Relaxed point defects in CaGaSiAl (P3m1)

Each is one defect in a periodic cell, named by the atoms that it adds and removes. Nearby atoms may have rearranged, and its site needn't be the most stable one. Unless it was free, the lattice is the bulk crystal's, which may come from another functional.

One Ca vacancy (Al14Ca13Ga14Si14), relaxed in r2SCAN:
55
Lattice="-2.0603 -10.7058 0 10.3016 3.5686 0 -4.1207 -7.1372 11.7822" pbc="T T T"
Ga 0.014 -4.752 0.149
Ga 4.108 -4.758 0.141
Ga 8.243 -4.758 0.096
Ga 2.063 -1.205 0.12
Ga 6.168 -1.197 0.148
Ga 8.255 2.369 0.149
Ga 2.061 -8.304 0.163
Ca -2.053 -10.702 2.286
Ca 0.006 -7.107 2.289
Ca 4.098 -7.141 2.294
Ca 2.081 -3.589 2.281
Ca 6.169 -3.582 2.281
Ca 4.121 0.012 2.286
Ca 8.263 -0.004 2.288
Si 0.017 -11.915 4.087
Si -2.05 -8.302 4.085
Si 6.161 -8.327 4.094
Si 6.187 -1.189 4.096
Si 2.011 -8.334 4.18
Si 4.152 -4.796 4.177
Si 0.027 -4.709 4.18
Al 4.088 -9.527 4.938
Al -2.045 -5.91 4.935
Al 4.151 -2.404 4.936
Al -2.068 -13.019 4.985
Al -0.052 -9.56 4.983
Al 6.245 -5.967 4.983
Al 2.065 -5.949 4.995
Al 0.095 -11.993 6.67
Al 6.045 -8.36 6.674
Al -2.028 -8.192 6.663
Al 6.18 -1.189 6.727
Al 1.892 -8.364 6.785
Al 4.232 -4.881 6.785
Al 0.054 -4.599 6.787
Ga 4.012 -9.518 7.575
Ga 2.062 -5.951 7.609
Ga -2.007 -5.857 7.571
Ga 4.172 -2.47 7.571
Ga -2.092 -12.744 7.731
Ga -0.291 -9.717 7.726
Ga 6.493 -6.09 7.725
Ca -4.145 -14.22 9.414
Ca 0.001 -14.243 9.425
Ca 2.013 -10.759 9.414
Ca -0.027 -7.159 9.425
Ca 4.161 -7.154 9.427
Ca 6.243 -3.579 9.413
Si -2.062 -13.081 11.541
Si -4.119 -9.52 11.576
Si 0 -9.525 11.573
Si -4.116 -16.664 11.675
Si 2.054 -13.091 11.674
Si 4.124 -9.512 11.664
Si 2.059 -5.951 11.65

One Ga vacancy (Al14Ca14Ga13Si14), relaxed in r2SCAN:
55
Lattice="-2.0603 -10.7058 0 10.3016 3.5686 0 -4.1207 -7.1372 11.7822" pbc="T T T"
Ga 8.241 2.38 0.132
Ga 2.058 -8.322 0.164
Ga 0.001 -4.755 0.155
Ga 8.246 -4.758 0.168
Ga 4.121 -4.744 0.222
Ga 2.073 -1.195 0.233
Ga 6.174 -1.2 0.203
Ca -2.065 -10.709 2.296
Ca 0.005 -7.123 2.295
Ca 4.112 -7.132 2.309
Ca 2.057 -3.568 2.309
Ca 6.195 -3.586 2.307
Ca 4.125 0.005 2.298
Ca 8.244 -0.001 2.299
Si 6.166 -8.324 4.139
Si 6.185 -1.207 4.145
Si 0 -11.867 4.164
Si -2.03 -8.337 4.16
Si 2.041 -8.339 4.163
Si 4.121 -4.753 4.169
Si 0.006 -4.742 4.152
Al -2.069 -13.067 4.965
Al 0.004 -9.516 5.011
Al 4.115 -9.531 4.962
Al 2.06 -5.953 4.976
Al -2.045 -5.947 4.962
Al 6.192 -5.944 4.971
Al 4.113 -2.372 4.973
Al -0.013 -11.772 6.749
Al -1.952 -8.375 6.741
Al 1.967 -8.39 6.743
Al 6.104 -8.328 6.765
Al 4.12 -4.755 6.8
Al 0.034 -4.686 6.773
Al 6.22 -1.254 6.778
Ga -2.064 -12.993 7.584
Ga 4.049 -9.561 7.581
Ga -1.985 -5.986 7.583
Ga 2.04 -5.997 7.593
Ga 6.237 -5.937 7.588
Ga 4.081 -2.333 7.591
Ca -4.118 -14.273 9.406
Ca -0.016 -14.269 9.422
Ca 4.128 -7.151 9.419
Ca 6.192 -3.559 9.423
Ca -2.115 -10.72 9.468
Ca 2.11 -10.742 9.467
Ca 0.015 -7.078 9.467
Si 0 -9.517 11.424
Si -4.119 -16.656 11.61
Si -2.055 -13.082 11.625
Si 2.06 -13.083 11.629
Si -4.119 -9.51 11.631
Si 4.121 -9.515 11.628
Si 2.061 -5.951 11.647

One Al vacancy (Al13Ca14Ga14Si14), relaxed in r2SCAN:
55
Lattice="-2.0603 -10.7058 0 10.3016 3.5686 0 -4.1207 -7.1372 11.7822" pbc="T T T"
Ga 2.054 -8.337 0.174
Ga -0.012 -4.759 0.172
Ga 4.124 -4.749 0.169
Ga 6.189 -1.196 0.194
Ga 8.252 2.39 0.185
Ga 2.054 -1.177 0.266
Ga 8.255 -4.753 0.377
Ca -2.059 -10.679 2.345
Ca -0.005 -7.127 2.328
Ca 4.128 -7.12 2.277
Ca 2.055 -3.572 2.276
Ca 6.195 -3.585 2.33
Ca 4.11 0.004 2.273
Ca 8.251 -0.017 2.27
Si 6.181 -8.355 4.112
Si 2.081 -8.31 4.114
Si 0.021 -4.737 4.144
Si 4.096 -4.74 4.133
Si 6.156 -1.181 4.11
Si 0.001 -11.921 4.151
Al 0.096 -9.568 4.878
Al 4.119 -9.521 4.937
Al 6.079 -6.006 4.881
Al -2.062 -5.839 4.865
Al -2.069 -13.084 4.979
Si -2.064 -8.33 4.963
Al 2.068 -5.948 4.972
Al 4.122 -2.372 4.968
Al 6.288 -1.275 6.748
Al -0.108 -11.787 6.802
Al 1.938 -8.379 6.752
Al 6.196 -8.206 6.751
Al -0.041 -4.898 6.784
Al 4.251 -4.717 6.781
Ga -0.616 -9.184 7.377
Ga -2.042 -6.657 7.363
Ga 6.739 -5.598 7.389
Ga 4.118 -9.526 7.538
Ga -2.129 -13.168 7.583
Ga 2.16 -5.966 7.574
Ga 4.085 -2.273 7.575
Ca -4.153 -14.312 9.44
Ca -0.003 -14.274 9.435
Ca 2.039 -10.658 9.438
Ca 4.186 -7.136 9.409
Ca -2.07 -10.802 9.507
Ca 0.092 -7.094 9.496
Ca 6.11 -3.5 9.511
Si -4.123 -16.652 11.505
Si 2.06 -13.073 11.631
Si -4.114 -9.513 11.564
Si -0.004 -9.508 11.563
Si 4.12 -9.521 11.572
Si -2.065 -13.093 11.679
Si 2.073 -5.945 11.654

One Si vacancy (Al14Ca14Ga14Si13), relaxed in r2SCAN:
55
Lattice="-2.0603 -10.7058 0 10.3016 3.5686 0 -4.1207 -7.1372 11.7822" pbc="T T T"
Ga 2.058 -8.333 0.225
Ga -0.015 -4.768 0.223
Ga 4.122 -4.754 0.212
Ga 6.191 -1.202 0.245
Ga 8.254 2.387 0.236
Ga 2.052 -1.182 0.303
Ga 8.249 -4.745 0.399
Ca 4.136 -7.13 2.326
Ca 2.053 -3.582 2.325
Ca 4.116 0.016 2.322
Ca 8.242 -0.02 2.319
Ca -2.059 -10.665 2.42
Ca -0.017 -7.13 2.407
Ca 6.195 -3.593 2.407
Si 0.032 -11.942 4.181
Si 6.182 -8.387 4.167
Si 2.11 -8.296 4.17
Si 4.063 -4.763 4.185
Si 0.019 -4.703 4.194
Si 6.129 -1.166 4.165
Al 0.167 -9.605 4.913
Al 6.022 -6.049 4.909
Al -2.072 -5.764 4.91
Al -2.042 -13.063 5.027
Al 4.121 -9.521 4.992
Al 2.035 -5.94 5.026
Al 4.126 -2.405 5.016
Al -2.061 -8.33 5.144
Al -0.071 -11.792 6.833
Al 1.958 -8.372 6.796
Al 6.192 -8.221 6.791
Al -0.055 -4.868 6.824
Al 4.239 -4.748 6.819
Al 6.275 -1.255 6.79
Ga -0.59 -9.195 7.388
Ga -2.05 -6.624 7.387
Ga 6.756 -5.596 7.39
Ga -2.107 -13.143 7.63
Ga 4.12 -9.522 7.596
Ga 2.133 -5.958 7.628
Ga 4.096 -2.306 7.622
Ca -4.145 -14.358 9.45
Ca 2.002 -10.648 9.449
Ca 4.209 -7.112 9.426
Ca -0.004 -14.274 9.487
Ca -2.066 -10.787 9.546
Ca 0.078 -7.104 9.54
Ca 6.119 -3.508 9.555
Si -4.125 -16.653 11.6
Si -4.116 -9.52 11.622
Si -0.004 -9.513 11.63
Si 4.117 -9.524 11.594
Si -2.067 -13.095 11.715
Si 2.063 -13.074 11.686
Si 2.073 -5.949 11.693
